Relaxed structures from a DFT study of K on C's site in SiC (P63mc)

They can include metastable forms and reference structures, such as a clean host or a free molecule. Learned potentials proposed many of the starting structures, and made any amorphous part.

A periodic cell (C47KSi48, net moment 3 μB), relaxed in DD-RSH-CAM:
96
Lattice="0 0 10.0772 9.2335 5.3309 0 0 10.6619 0" pbc="T T T"
Si 3.086 5.335 0
Si 1.54 7.986 -0.001
Si 4.611 8.001 -0.001
Si 6.149 10.665 -0.001
Si 4.626 13.329 0
Si 7.698 13.317 -0.001
Si 0.001 1.776 1.752
C 1.585 2.69 1.866
C 0.002 5.324 1.873
C 3.085 5.334 1.885
C 6.16 5.331 1.873
C 1.542 7.989 1.885
C 4.613 7.998 1.885
C 7.652 8.02 1.865
C 0.001 10.61 1.866
C 3.075 10.664 1.873
C 6.152 10.664 1.885
C 4.625 13.328 1.885
C 7.696 13.32 1.885
Si 4.624 4.444 2.511
Si 1.544 4.454 2.504
Si 0.001 7.098 2.511
Si 3.079 7.107 2.525
Si 6.143 7.102 2.504
Si 1.549 9.762 2.504
Si 4.611 9.776 2.511
Si 7.692 9.785 2.504
Si 3.092 12.434 2.504
Si 6.158 12.437 2.525
Si 7.685 15.093 2.504
C 7.656 4.43 4.386
C 1.535 4.482 4.386
C 4.641 4.454 4.394
C 0.003 7.078 4.394
C 3.081 7.11 4.411
C 6.128 7.077 4.386
K 9.231 7.103 4.431
C 1.581 9.762 4.383
C 4.594 9.788 4.394
C 7.707 9.813 4.383
C 3.111 12.412 4.386
C 6.161 12.437 4.411
Si 4.655 2.687 5.048
Si 0.001 5.329 5.038
Si 3.119 5.35 5.048
Si 6.157 5.329 5.039
Si 3.079 10.661 5.037
Si 1.537 7.96 5.051
Si 4.591 8.022 5.052
Si 6.125 10.675 5.051
Si 7.705 13.288 5.052
Si 2.189 3.039 5.304
Si 7.044 8.373 5.307
Si 0.003 9.906 5.307
C 0.001 5.332 6.921
C 6.154 5.327 6.921
C 3.087 5.354 6.939
C 1.559 7.973 6.941
C 4.592 7.99 6.941
C 3.081 10.659 6.921
C 6.147 10.688 6.941
C 4.643 13.32 6.939
C 7.679 13.306 6.941
C -0.001 0.008 6.979
C 1.536 2.662 6.975
C 7.704 7.988 6.979
Si 0.002 8.835 7.55
Si 6.115 8.908 7.549
Si 0.004 3.564 7.553
Si 3.123 3.577 7.555
Si 1.553 6.214 7.57
Si 4.615 6.232 7.568
Si 7.685 6.211 7.556
Si 3.073 8.874 7.568
Si 1.552 11.544 7.552
Si 7.685 11.548 7.568
Si 4.621 11.561 7.57
Si 6.168 14.204 7.568
C 0.003 3.569 9.433
C 3.108 3.569 9.445
C 7.68 6.208 9.434
C 0.004 8.851 9.443
C 6.13 8.901 9.443
C 1.555 11.541 9.433
C 1.544 6.21 9.458
C 4.623 6.226 9.457
C 3.073 8.884 9.458
C 7.694 11.543 9.457
C 4.613 11.555 9.458
C 6.166 14.214 9.457
Si 1.561 2.676 10.017
Si 7.674 8.007 10.015
Si 0 10.636 10.016
Si 0.002 5.333 10.067
Si 6.153 5.327 10.067
Si 3.082 10.659 10.067

A periodic cell (C47KSi48, charge -1, net moment 2 μB), relaxed in DD-RSH-CAM:
96
Lattice="0 0 10.0772 9.2335 5.3309 0 0 10.6619 0" pbc="T T T"
Si 4.616 2.666 -0.001
Si 1.536 7.995 -0.001
Si 0.001 1.776 1.676
C 1.6 2.699 1.888
C 0.002 5.322 1.874
C 3.087 5.337 1.886
C 6.163 5.333 1.875
C 1.544 7.987 1.886
C 4.61 7.998 1.885
C 7.639 8.029 1.885
C 0.002 10.594 1.886
C 3.074 10.665 1.874
C 6.152 10.667 1.886
C 4.628 13.328 1.886
C 7.695 13.317 1.886
Si 1.55 4.447 2.505
Si 4.624 4.445 2.508
Si 0.001 7.098 2.508
Si 3.079 7.107 2.521
Si 6.145 7.111 2.505
Si 1.541 9.761 2.505
Si 4.612 9.776 2.507
Si 7.687 9.779 2.506
Si 3.088 12.443 2.505
Si 6.158 12.437 2.521
Si 7.694 15.092 2.505
K 0.001 1.773 4.367
C 7.652 4.428 4.389
C 1.533 4.487 4.389
C 4.638 4.452 4.391
C 0.003 7.081 4.391
C 3.081 7.11 4.412
C 6.124 7.074 4.389
C 1.585 9.761 4.387
C 4.597 9.786 4.391
C 7.708 9.817 4.387
C 3.114 12.408 4.389
C 6.161 12.436 4.412
Si 4.651 2.686 5.05
Si 0.002 5.334 5.037
Si 3.116 5.347 5.05
Si 6.153 5.327 5.037
Si 3.083 10.658 5.036
Si 1.536 7.963 5.052
Si 4.594 8.02 5.053
Si 6.128 10.672 5.052
Si 7.706 13.291 5.053
Si 2.184 3.036 5.303
Si 7.052 8.368 5.305
Si 0.003 9.915 5.305
C 0.001 5.337 6.914
C 6.149 5.324 6.915
C 3.085 5.352 6.941
C 1.558 7.976 6.942
C 4.594 7.99 6.942
C 3.085 10.656 6.914
C 6.149 10.685 6.942
C 4.641 13.319 6.941
C 7.68 13.308 6.942
C 1.534 2.66 6.974
C 9.232 5.339 6.977
C 7.703 7.988 6.977
Si 0.003 3.57 7.551
Si 3.117 3.574 7.567
Si 1.551 6.216 7.572
Si 4.614 6.23 7.57
Si 7.68 6.208 7.553
Si 0.002 8.841 7.564
Si 3.075 8.874 7.571
Si 6.12 8.905 7.563
Si 1.556 11.541 7.551
Si 7.686 11.549 7.571
Si 4.622 11.558 7.572
Si 6.166 14.204 7.57
C 0.002 3.592 9.413
C 3.093 3.56 9.45
C 7.66 6.197 9.412
C 0.004 8.867 9.449
C 6.144 8.894 9.448
C 1.575 11.529 9.414
C 1.543 6.216 9.46
C 4.619 6.223 9.458
C 3.078 8.882 9.459
C 7.694 11.548 9.459
C 4.618 11.552 9.46
C 6.161 14.212 9.458
Si 0 0.029 10.043
Si 1.514 2.649 10.045
Si 7.721 7.979 10.043
Si 0.002 5.333 10.064
Si 3.08 5.327 10.076
Si 6.153 5.327 10.064
Si 4.621 8 10.076
Si 3.083 10.659 10.064
Si 6.154 10.657 10.076
Si 7.701 13.326 10.076

A periodic cell (C47KSi48, charge -2, net moment 1 μB), relaxed in DD-RSH-CAM:
96
Lattice="0 0 10.0772 9.2335 5.3309 0 0 10.6619 0" pbc="T T T"
Si 4.618 7.999 0.003
Si 6.154 10.66 0.004
Si 0.002 1.775 1.684
C 1.602 2.697 1.879
C 3.083 5.335 1.882
C 6.162 5.337 1.869
C 1.542 7.985 1.884
C 4.607 7.997 1.889
C 7.636 8.03 1.893
C 0.004 10.593 1.881
C 3.076 10.661 1.868
C 6.149 10.67 1.889
C 9.23 10.652 1.869
C 4.627 13.329 1.882
C 7.694 13.32 1.884
Si 1.543 4.444 2.507
Si 4.624 4.447 2.506
Si 3.073 7.101 2.533
Si 6.142 7.112 2.507
Si 1.544 9.759 2.508
Si 4.611 9.775 2.511
Si 7.683 9.782 2.509
Si 3.089 12.438 2.507
Si 6.157 12.445 2.534
Si 9.231 12.429 2.508
Si 7.692 15.096 2.506
K 0.049 1.756 4.387
C 7.649 4.45 4.376
C 1.509 4.473 4.374
C 4.651 4.466 4.376
C 3.069 7.093 4.418
C 6.119 7.084 4.393
C 1.594 9.759 4.377
C 4.604 9.78 4.397
C 7.695 9.82 4.393
C 3.109 12.392 4.375
C 9.23 12.399 4.381
C 6.159 12.458 4.418
Si 0.003 5.331 5.03
Si 6.155 5.328 5.03
Si 4.568 8.006 5.044
Si 3.081 10.658 5.028
Si 6.123 10.704 5.043
Si 4.613 2.709 5.066
Si 3.11 5.301 5.065
Si 1.51 7.972 5.062
Si 7.73 13.314 5.064
Si 2.224 3.054 5.318
Si 7.069 8.359 5.293
Si 0.003 9.887 5.317
C 0.004 5.338 6.913
C 6.151 5.324 6.914
C 4.603 7.996 6.936
C 3.082 10.658 6.914
C 6.15 10.676 6.937
C 1.519 2.655 6.981
C 3.092 5.37 6.958
C 9.23 5.357 6.985
C 1.573 7.968 6.954
C 7.693 7.996 6.976
C 4.659 13.309 6.958
C 7.67 13.297 6.955
Si 0.006 3.57 7.549
Si 3.119 3.574 7.52
Si 0.003 8.842 7.522
Si 1.558 6.218 7.577
Si 4.617 6.232 7.572
Si 7.681 6.209 7.551
Si 3.077 8.875 7.571
Si 6.118 8.906 7.575
Si 1.55 11.547 7.555
Si 7.686 11.548 7.571
Si 4.624 11.556 7.572
Si 6.169 14.199 7.577
C 0.002 3.592 9.413
C 3.098 3.562 9.436
C 7.661 6.199 9.412
C 0.005 8.863 9.438
C 1.576 11.53 9.421
C 1.54 6.213 9.463
C 4.621 6.226 9.46
C 3.079 8.881 9.46
C 6.144 8.894 9.456
C 4.619 11.55 9.46
C 7.691 11.546 9.46
C 6.164 14.218 9.463
Si 0.001 0.018 10.037
Si 1.527 2.657 10.037
Si 7.729 7.975 10.05
Si 4.614 2.67 10.072
Si 3.079 5.321 10.072
Si 6.154 5.331 10.064
Si 1.532 7.994 10.074
Si 3.084 10.657 10.064
Si 9.232 10.663 10.064
Si 7.706 13.33 10.073

A periodic cell (C47KSi48, charge -3), relaxed in DD-RSH-CAM:
96
Lattice="0 0 10.0772 9.2335 5.3309 0 0 10.6619 0" pbc="T T T"
Si 0 1.776 1.681
C 1.601 2.699 1.881
C 0.001 5.322 1.863
C 3.085 5.337 1.885
C 6.162 5.332 1.865
C 1.544 7.987 1.885
C 4.609 7.997 1.884
C 7.636 8.03 1.88
C 0.002 10.591 1.88
C 3.073 10.663 1.863
C 6.151 10.668 1.885
C 4.627 13.326 1.885
C 7.694 13.317 1.885
Si 1.545 4.447 2.509
Si 4.626 4.446 2.51
Si 0 7.096 2.51
Si 3.079 7.106 2.545
Si 6.144 7.108 2.51
Si 1.543 9.763 2.51
Si 4.609 9.776 2.509
Si 7.688 9.781 2.51
Si 3.086 12.439 2.51
Si 6.157 12.437 2.545
Si 7.691 15.092 2.509
K 0.012 1.777 4.405
C 7.647 4.433 4.376
C 1.52 4.485 4.374
C 4.652 4.461 4.379
C 0.001 7.066 4.38
C 3.081 7.107 4.426
C 6.125 7.068 4.376
C 1.589 9.767 4.373
C 4.582 9.792 4.38
C 7.716 9.819 4.374
C 3.106 12.398 4.374
C 6.159 12.438 4.426
Si 0.002 5.327 5.023
Si 6.159 5.33 5.024
Si 3.076 10.662 5.023
Si 4.621 2.701 5.065
Si 3.114 5.313 5.065
Si 1.51 7.977 5.066
Si 4.616 8.032 5.063
Si 6.127 10.643 5.065
Si 7.726 13.304 5.062
Si 2.232 3.064 5.319
Si 7.011 8.393 5.319
Si 0.003 9.867 5.32
C 0.002 5.334 6.914
C 6.153 5.327 6.914
C 3.083 10.658 6.914
C 0.001 0.022 6.984
C 1.523 2.654 6.981
C 3.092 5.37 6.961
C 1.571 7.964 6.96
C 4.579 7.987 6.956
C 7.717 7.983 6.985
C 6.145 10.703 6.959
C 4.66 13.315 6.961
C 7.67 13.296 6.956
Si 0.004 3.561 7.55
Si 3.117 3.574 7.509
Si 0.003 8.842 7.507
Si 6.122 8.905 7.506
Si 1.55 11.546 7.55
Si 1.558 6.215 7.576
Si 4.614 6.236 7.575
Si 7.689 6.213 7.55
Si 3.073 8.871 7.575
Si 7.682 11.549 7.575
Si 4.625 11.564 7.576
Si 6.171 14.201 7.575
C 0.002 3.593 9.416
C 3.096 3.562 9.435
C 7.661 6.197 9.414
C 0.003 8.864 9.434
C 6.14 8.895 9.433
C 1.575 11.529 9.417
C 1.542 6.213 9.464
C 4.622 6.223 9.463
C 3.076 8.883 9.464
C 7.694 11.545 9.463
C 4.615 11.552 9.464
C 6.164 14.215 9.463
Si 0 0.021 10.039
Si 1.522 2.654 10.04
Si 7.714 7.983 10.038
Si 4.612 2.67 10.075
Si 0.001 5.332 10.065
Si 3.082 5.321 10.075
Si 6.155 5.328 10.065
Si 1.53 7.995 10.075
Si 4.624 8.004 10.074
Si 3.081 10.659 10.065
Si 6.152 10.652 10.075
Si 7.707 13.327 10.074

A periodic cell (C47KSi48, charge +1), relaxed in DD-RSH-CAM:
96
Lattice="0 0 10.0772 9.2335 5.3309 0 0 10.6619 0" pbc="T T T"
Si 0.017 0.011 0.004
Si 6.16 5.333 0.004
Si 1.552 7.988 0.005
Si 4.616 8.004 0.007
Si 7.713 8.005 0.004
Si 6.155 10.677 0.005
Si 7.701 13.323 0.007
C 1.663 2.737 1.765
C 3.118 5.356 1.847
C 4.659 13.349 1.847
C 0.041 0.043 1.921
C 0.014 5.336 1.864
C 6.184 5.347 1.897
C 1.561 7.999 1.887
C 4.644 8.012 1.89
C 7.753 8.01 1.921
C 3.089 10.671 1.864
C 6.169 10.679 1.887
C 7.721 13.343 1.89
Si 0.191 1.887 2.422
Si 1.582 4.489 2.454
Si 4.638 4.455 2.495
Si 0.018 7.107 2.503
Si 3.103 7.117 2.5
Si 6.183 7.126 2.522
Si 1.56 9.776 2.509
Si 4.625 9.79 2.503
Si 7.707 9.79 2.509
Si 3.139 12.453 2.455
Si 6.176 12.457 2.5
Si 7.724 15.12 2.522
C 1.567 4.504 4.348
C 3.144 12.433 4.348
C 4.618 4.443 4.389
C 3.08 7.086 4.391
C 6.088 7.105 4.424
C 1.598 9.719 4.397
C 4.592 9.787 4.397
C 7.677 9.849 4.397
C 9.232 12.41 4.396
C 6.137 12.451 4.391
C 7.66 15.048 4.425
Si 1.675 2.744 4.848
Si 4.635 2.68 5.016
Si 0.01 5.321 5.029
Si 3.1 5.34 5.016
K 8.61 6.75 4.952
Si 1.566 7.915 5.039
Si 4.539 8.015 5.049
Si 3.075 10.675 5.029
Si 6.099 10.727 5.039
Si 7.673 13.251 5.049
Si 6.122 5.311 5.053
Si 6.978 8.446 5.318
Si 0.034 9.819 5.318
C 1.485 2.635 6.785
C 4.607 2.662 6.893
C 3.071 5.324 6.893
C 6.141 5.322 6.929
C 1.542 7.966 6.935
C 4.578 7.993 6.942
C 3.065 10.659 6.91
C 6.13 10.68 6.935
C 9.224 10.653 6.91
C 7.672 13.297 6.942
C 7.622 8.008 6.993
C 9.207 15.925 6.992
Si 3.063 3.545 7.475
Si 9.216 8.879 7.516
Si 1.525 11.538 7.516
Si 1.542 6.195 7.553
Si 4.599 6.218 7.556
Si 7.658 6.198 7.602
Si 3.059 8.878 7.564
Si 6.087 8.912 7.622
Si 7.679 11.538 7.564
Si 4.597 11.564 7.553
Si 9.223 14.144 7.622
Si 6.146 14.201 7.556
C 1.542 0.901 9.414
C 0.013 3.55 9.414
C 3.098 3.566 9.366
C 1.546 6.216 9.441
C 4.63 6.231 9.445
C 4.617 11.558 9.441
C 6.172 14.222 9.445
C 7.701 6.223 9.475
C 0.011 8.873 9.493
C 3.078 8.891 9.452
C 6.151 8.9 9.494
C 7.7 11.547 9.452
Si 1.579 2.688 9.992
Si 4.626 2.677 10.037
Si 3.092 5.333 10.036
Si 0.007 5.328 10.053
Si 3.078 10.67 10.053

A periodic cell (C47KSi48, charge +3), relaxed in DD-RSH-CAM:
96
Lattice="0 0 10.0772 9.2335 5.3309 0 0 10.6619 0" pbc="T T T"
Si 3.086 5.34 0.003
Si 1.546 7.985 0.003
Si 4.607 7.996 0.003
Si 6.151 10.671 0.003
Si 4.631 13.326 0.003
Si 7.692 13.316 0.003
Si 0.001 1.776 1.708
C 1.582 2.688 1.867
C 0.003 5.323 1.893
C 3.087 5.333 1.889
C 6.163 5.333 1.893
C 1.54 7.989 1.889
C 4.613 7.999 1.889
C 7.656 8.018 1.866
C 0.002 10.614 1.867
C 3.074 10.665 1.893
C 6.152 10.663 1.889
C 4.624 13.33 1.889
C 7.697 13.32 1.889
Si 1.551 4.449 2.493
Si 4.622 4.443 2.507
Si 0.001 7.102 2.508
Si 3.079 7.107 2.497
Si 6.144 7.11 2.494
Si 1.543 9.759 2.494
Si 4.614 9.774 2.508
Si 7.686 9.781 2.494
Si 3.091 12.443 2.493
Si 6.157 12.437 2.497
Si 7.692 15.09 2.494
K 9.226 7.102 4.306
C 4.631 4.448 4.407
C 1.547 4.465 4.405
C 0.002 7.092 4.407
C 3.079 7.108 4.394
C 6.135 7.095 4.404
C 1.563 9.757 4.403
C 4.606 9.78 4.408
C 7.695 9.799 4.403
C 3.103 12.431 4.405
C 6.157 12.436 4.394
C 7.676 15.089 4.405
Si 3.128 5.375 5.044
Si 1.557 7.936 5.045
Si 4.559 8.013 5.046
Si 6.115 10.704 5.045
Si 4.681 13.345 5.044
Si 7.683 13.265 5.046
Si 0.002 5.337 5.06
Si 6.153 5.327 5.06
Si 3.086 10.657 5.059
Si 2.095 2.984 5.276
Si 7.133 8.322 5.279
Si 0.003 10.01 5.279
C 0.002 5.336 6.924
C 3.086 5.339 6.925
C 6.151 5.326 6.925
C 1.546 7.984 6.926
C 4.605 7.996 6.927
C 3.086 10.657 6.924
C 6.15 10.671 6.926
C 4.63 13.326 6.925
C 7.691 13.315 6.927
C 1.544 2.666 6.959
C 7.692 7.996 6.962
C 0 10.656 6.962
Si 0.002 3.584 7.559
Si 3.138 3.586 7.604
Si 1.546 6.213 7.573
Si 4.621 6.226 7.572
Si 7.669 6.202 7.561
Si 0.002 8.819 7.603
Si 3.074 8.881 7.573
Si 6.102 8.916 7.603
Si 1.569 11.533 7.559
Si 7.692 11.545 7.573
Si 4.617 11.556 7.573
Si 6.166 14.212 7.572
C 0.003 3.57 9.43
C 7.681 6.209 9.43
C 1.556 11.541 9.43
C 3.106 3.568 9.457
C 1.545 6.213 9.458
C 4.622 6.225 9.457
C 0.004 8.854 9.458
C 3.075 8.883 9.458
C 6.133 8.9 9.457
C 7.694 11.545 9.458
C 4.617 11.555 9.458
C 6.165 14.214 9.457
Si 1.559 2.675 10.016
Si 7.678 8.005 10.016
Si 0.001 10.64 10.016
Si 0.002 5.335 10.072
Si 6.153 5.327 10.072
Si 3.084 10.658 10.072

A periodic cell (C47KSi48, net moment 1 μB), relaxed in DD-RSH-CAM:
96
Lattice="0 0 10.0772 9.2335 5.3309 0 0 10.6619 0" pbc="T T T"
Si 0.016 0.009 0.002
Si 6.16 5.334 0.005
Si 1.549 7.991 0.003
Si 4.619 8.006 0.005
Si 7.711 8.005 0.002
Si 6.156 10.673 0.004
Si 7.704 13.325 0.005
C 1.668 2.74 1.763
C 3.119 5.359 1.85
C 4.662 13.349 1.85
C 0.041 0.045 1.917
C 0.016 5.335 1.857
C 6.182 5.346 1.892
C 1.56 8.002 1.885
C 4.643 8.012 1.888
C 7.754 8.009 1.917
C 3.089 10.674 1.858
C 6.171 10.678 1.885
C 7.721 13.343 1.888
Si 0.194 1.889 2.414
Si 1.582 4.491 2.455
Si 4.64 4.456 2.498
Si 7.722 4.458 2.525
Si 0.019 7.104 2.503
Si 3.102 7.123 2.512
Si 6.182 7.124 2.525
Si 1.561 9.781 2.514
Si 4.623 9.793 2.504
Si 7.712 9.788 2.514
Si 3.142 12.453 2.455
Si 6.181 12.452 2.512
C 1.572 4.505 4.347
C 3.148 12.437 4.348
C 4.614 4.441 4.392
C 0 7.061 4.384
C 3.071 7.101 4.399
C 6.082 7.094 4.413
C 1.59 9.743 4.388
C 4.578 9.797 4.385
C 7.694 9.832 4.388
C 6.148 12.437 4.399
C 7.646 15.05 4.414
Si 1.681 2.747 4.848
K 8.61 6.748 4.939
Si 0.008 5.316 5.021
Si 6.12 5.311 5.046
Si 3.1 5.353 5.014
Si 3.069 10.676 5.021
Si 4.647 13.335 5.015
Si 1.536 7.936 5.052
Si 4.553 8.028 5.054
Si 6.103 10.691 5.052
Si 7.693 13.258 5.055
Si 6.942 8.458 5.337
Si 0.024 9.779 5.337
C 1.489 2.637 6.784
C 4.605 2.664 6.894
C 3.071 5.321 6.894
C 6.142 5.323 6.929
C 3.065 10.658 6.91
C 9.223 10.653 6.91
C 1.553 7.955 6.952
C 4.57 7.987 6.95
C 7.637 8 7
C 6.126 10.694 6.952
C 7.662 13.292 6.951
C 9.208 15.942 6.999
Si 3.063 3.545 7.472
Si 9.216 8.877 7.515
Si 1.523 11.538 7.515
Si 1.544 6.194 7.554
Si 4.598 6.219 7.555
Si 7.665 6.202 7.603
Si 3.059 8.872 7.568
Si 6.09 8.913 7.594
Si 7.674 11.54 7.568
Si 4.598 11.566 7.554
Si 9.225 14.145 7.593
Si 6.146 14.199 7.555
C 1.544 0.903 9.414
C 0.015 3.551 9.414
C 3.1 3.567 9.367
C 1.547 6.214 9.444
C 4.63 6.229 9.445
C 4.616 11.559 9.444
C 6.17 14.222 9.445
C 7.7 6.222 9.476
C 0.01 8.875 9.484
C 3.079 8.893 9.456
C 6.152 8.898 9.485
C 7.702 11.547 9.456
Si 1.579 2.688 9.99
Si 4.628 2.677 10.04
Si 3.093 5.335 10.04
Si 0.008 5.326 10.054
Si 3.078 10.671 10.054
